Relaxed point defects in ScNi2 (Fd-3m)

Each is one defect in a periodic cell, named by the atoms that it adds and removes. Nearby atoms may have rearranged, and its site needn't be the most stable one. Unless it was free, the lattice is the bulk crystal's, which may come from another functional.

One interstitial H atom (HNi8Sc4), relaxed in r2SCAN with the lattice free:
13
Lattice="3.4308 -3.4308 0.002 3.445 3.4449 0 0.002 -0.002 6.9366" pbc="T T T"
Sc 4.256 -2.534 0.818
Ni 5.14 0.026 1.693
Ni 3.414 1.753 1.711
Sc 2.549 -0.828 2.526
Ni 3.402 -3.396 3.415
Ni 5.118 -1.68 3.415
Sc 4.26 0.906 4.166
Ni 3.405 -1.684 5.129
Ni 1.687 0.034 5.127
Sc 5.953 -0.786 5.997
H 3.982 1.185 6.105
Ni 1.725 -1.653 6.916
Ni 3.375 -0.004 6.916
